Relaxed structures: Fm-3m CdF2(110) on P42/mnm SnO2(110)

3 cells of CdF2(110) on 3 of SnO2(110), with [1-1-2] along [1-10]; the film is strained by +3.2% and +2.0% in the plane and −2.8% along its normal. The learned potential PET-MAD placed the film on the substrate, for up to three pairs of terminations. DFT then relaxed up to 6 Å on each side of the interface, with the rest of the substrate held and the rest of the film rigid, and the same atoms of each slab alone.

The interface (30 Cd, 60 F, 72 O and 36 Sn atoms), relaxed in r2SCAN+rVV10:
198
Lattice="0 6.7203 0 -9.6145 0 0 0 0 51.2" pbc="T T F"
O -6.411 0 6.585
O -3.206 0 6.585
O -0.001 0 6.585
O -8.012 2.111 7.758
O -4.807 2.111 7.758
O -1.602 2.111 7.758
O -8.013 4.6 7.755
O -4.808 4.6 7.755
O -1.603 4.6 7.755
Sn -8.012 6.716 7.75
Sn -4.808 6.716 7.75
Sn -1.603 6.716 7.75
Sn -6.411 3.356 8.02
Sn -3.206 3.356 8.02
Sn -0.001 3.356 8.02
O -9.613 6.716 9.198
O -6.408 6.716 9.198
O -3.203 6.716 9.198
O -6.41 3.359 10.013
O -3.205 3.359 10.013
O -0.001 3.359 10.013
Sn -6.41 6.718 11.244
Sn -3.205 6.718 11.244
Sn 0 6.718 11.244
O -8.012 1.313 11.291
O -4.807 1.313 11.291
O -1.602 1.313 11.291
Sn -8.012 3.358 11.333
Sn -4.808 3.358 11.333
Sn -1.603 3.358 11.333
O -8.012 5.403 11.292
O -4.807 5.403 11.292
O -1.603 5.403 11.292
O -6.41 3.36 12.59
O -3.205 3.36 12.59
O 0 3.36 12.59
O -6.41 0 13.338
O -3.205 0 13.338
O 0 0 13.338
Sn -8.012 0 14.644
Sn -4.807 0 14.644
Sn -1.602 0 14.644
O -8.012 2.054 14.644
O -4.807 2.054 14.644
O -1.602 2.054 14.644
Sn -6.41 3.36 14.644
Sn -3.205 3.36 14.644
Sn 0 3.36 14.644
O -8.012 4.666 14.644
O -4.807 4.666 14.644
O -1.602 4.666 14.644
O -6.41 0 15.95
O -3.205 0 15.95
O 0 0 15.95
O -6.41 3.36 16.698
O -3.205 3.36 16.698
O 0 3.36 16.698
Sn -6.41 0 18.004
Sn -3.205 0 18.004
Sn 0 0 18.004
O -8.012 1.306 18.004
O -4.807 1.306 18.004
O -1.602 1.306 18.004
Sn -8.012 3.36 18.004
Sn -4.807 3.36 18.004
Sn -1.602 3.36 18.004
O -8.012 5.414 18.004
O -4.807 5.414 18.004
O -1.602 5.414 18.004
O -6.41 3.36 19.31
O -3.205 3.36 19.31
O 0 3.36 19.31
O -6.41 0 20.058
O -3.205 0 20.058
O 0 0 20.058
O -1.598 2.052 21.349
Sn -3.203 3.355 21.344
O -8.015 4.672 21.341
Sn -4.806 6.715 21.349
Sn -8.023 0.001 21.366
Sn -1.599 0.002 21.373
O -8.016 2.05 21.352
O -4.812 2.05 21.366
Sn -6.417 3.36 21.35
Sn 0.001 3.365 21.368
O -4.806 4.663 21.357
O -1.605 4.67 21.357
O -3.212 0.011 22.678
O -6.409 6.711 22.659
O -0.008 6.709 22.703
O -3.189 3.345 23.376
O -9.604 3.369 23.407
O -6.433 3.38 23.384
Sn -4.809 3.384 24.645
Sn -3.214 0.02 24.733
O -7.986 1.265 24.727
O -1.633 1.291 24.734
Sn -1.595 3.354 24.715
O -4.788 5.432 24.68
Sn -6.432 6.65 24.691
Sn -0.007 0.013 24.79
Sn -7.999 3.33 24.778
O -8.048 5.397 24.791
O -4.836 1.292 24.851
O -1.618 5.432 24.861
O -6.343 3.332 25.991
O -0.008 3.26 25.984
O -3.24 3.355 25.958
F -6.346 6.604 26.714
F -0.031 0.306 26.802
F -3.357 6.697 26.834
Cd -5.549 1.801 27.36
Cd -3.021 4.584 27.689
Cd -0.15 2.365 27.925
F -0.852 4.687 28.129
F -7.566 2.07 28.338
F -2.37 2.482 28.439
F -4.867 3.629 28.61
F -5.308 1.169 29.594
F -2.866 5.559 29.695
Cd -3.117 1.026 29.784
F -0.762 0.978 29.771
Cd -6.695 3.51 29.778
Cd -9.538 5.661 29.77
F -7.306 5.655 29.796
F -8.983 3.449 29.929
Cd -6.398 0.096 31.487
F -2.487 2.373 31.522
F -5.542 4.495 31.521
F -7.205 2.267 31.592
Cd -0.06 2.274 31.628
Cd -3.244 4.569 31.645
F -0.936 4.631 31.607
F -8.799 0.11 31.664
F -4.059 0.071 31.673
F -5.643 1.217 33.44
Cd -3.246 1.205 33.439
F -0.849 1.196 33.44
Cd -6.45 3.445 33.439
F -4.054 3.436 33.44
F -8.848 3.457 33.44
F -7.259 5.676 33.44
F -2.438 5.697 33.44
Cd -0.041 5.685 33.439
F -8.848 0.097 35.289
Cd -6.45 0.085 35.288
F -4.054 0.076 35.289
F -7.259 2.316 35.289
F -2.438 2.337 35.289
Cd -0.041 2.325 35.288
F -5.643 4.577 35.289
Cd -3.246 4.565 35.288
F -0.849 4.556 35.289
F -5.643 1.217 37.138
Cd -3.246 1.205 37.137
F -0.849 1.196 37.138
Cd -6.45 3.445 37.137
F -4.054 3.436 37.138
F -8.848 3.457 37.138
F -7.259 5.676 37.138
F -2.438 5.697 37.138
Cd -0.041 5.685 37.137
F -8.848 0.097 38.988
Cd -6.45 0.085 38.987
F -4.054 0.076 38.987
F -7.259 2.316 38.987
F -2.438 2.337 38.988
Cd -0.041 2.325 38.987
F -5.643 4.577 38.988
Cd -3.246 4.565 38.987
F -0.849 4.556 38.987
F -5.647 1.215 40.832
Cd -3.246 1.205 40.799
F -0.846 1.195 40.833
Cd -6.451 3.446 40.799
F -4.051 3.435 40.833
F -8.852 3.455 40.832
F -7.255 5.675 40.833
F -2.442 5.695 40.832
Cd -0.041 5.686 40.799
F -8.822 0.116 42.627
F -4.083 0.055 42.626
F -7.288 2.295 42.626
F -2.412 2.356 42.627
F -0.878 4.535 42.626
F -5.617 4.596 42.627
Cd -6.453 0.085 42.768
Cd -0.043 2.325 42.768
Cd -3.248 4.565 42.768
Cd -3.249 1.204 44.352
Cd -6.454 3.444 44.352
Cd -0.044 5.684 44.352
F -0.888 1.107 44.541
F -5.611 1.299 44.542
F -4.093 3.347 44.541
F -8.816 3.539 44.542
F -7.297 5.587 44.541
F -2.407 5.779 44.542

The strained slab of Fm-3m CdF2(110) alone (30 Cd and 60 F atoms), relaxed in r2SCAN+rVV10:
90
Lattice="0 6.7203 0 -9.6145 0 0 0 0 30.24" pbc="T T F"
F -8.855 0.179 6.812
F -7.334 2.22 6.811
F -2.446 2.419 6.812
F -0.924 4.46 6.811
F -5.65 4.659 6.812
F -4.129 6.701 6.81
Cd -6.492 0.08 6.992
Cd -0.082 2.32 6.991
Cd -3.287 4.56 6.992
Cd -3.287 1.2 8.583
Cd -6.491 3.44 8.584
Cd -0.082 5.68 8.584
F -5.654 1.23 8.706
F -0.919 1.171 8.707
F -4.124 3.411 8.706
F -8.859 3.47 8.706
F -7.329 5.65 8.707
F -2.448 5.711 8.706
F -8.89 0.092 10.496
Cd -6.49 0.081 10.536
F -4.091 0.07 10.496
F -7.298 2.309 10.496
F -2.48 2.332 10.496
Cd -0.081 2.321 10.536
F -0.887 4.549 10.496
F -5.686 4.572 10.496
Cd -3.286 4.561 10.536
F -5.682 1.213 12.345
Cd -3.285 1.201 12.344
F -0.888 1.191 12.345
Cd -6.49 3.441 12.344
F -4.093 3.431 12.345
F -8.887 3.453 12.345
F -7.298 5.671 12.345
F -2.477 5.693 12.345
Cd -0.08 5.681 12.344
F -8.887 0.093 14.194
Cd -6.49 0.081 14.193
F -4.093 0.071 14.194
F -7.298 2.311 14.194
F -2.477 2.333 14.194
Cd -0.08 2.321 14.193
F -5.682 4.573 14.194
Cd -3.285 4.561 14.193
F -0.888 4.551 14.194
F -5.682 1.213 16.044
Cd -3.285 1.201 16.043
F -0.888 1.191 16.043
Cd -6.49 3.441 16.043
F -4.093 3.431 16.043
F -8.887 3.453 16.044
F -7.298 5.671 16.043
F -2.477 5.693 16.044
Cd -0.08 5.681 16.043
F -8.887 0.093 17.893
Cd -6.49 0.081 17.892
F -4.093 0.071 17.893
F -7.298 2.311 17.893
F -2.477 2.333 17.893
Cd -0.08 2.321 17.892
F -5.682 4.573 17.893
Cd -3.285 4.561 17.892
F -0.888 4.551 17.893
F -5.686 1.211 19.737
Cd -3.285 1.201 19.704
F -0.885 1.19 19.738
Cd -6.49 3.441 19.704
F -4.09 3.43 19.738
F -8.891 3.451 19.737
F -7.295 5.671 19.738
F -2.481 5.691 19.737
Cd -0.081 5.681 19.704
F -8.861 0.111 21.532
F -4.122 0.051 21.531
F -7.327 2.291 21.531
F -2.452 2.351 21.532
F -0.917 4.531 21.531
F -5.656 4.591 21.532
Cd -6.492 0.08 21.674
Cd -0.082 2.32 21.674
Cd -3.287 4.56 21.674
Cd -3.288 1.199 23.257
Cd -6.493 3.439 23.257
Cd -0.083 5.679 23.257
F -0.927 1.102 23.446
F -5.651 1.294 23.447
F -4.132 3.342 23.446
F -8.855 3.534 23.447
F -7.337 5.582 23.446
F -2.446 5.775 23.447
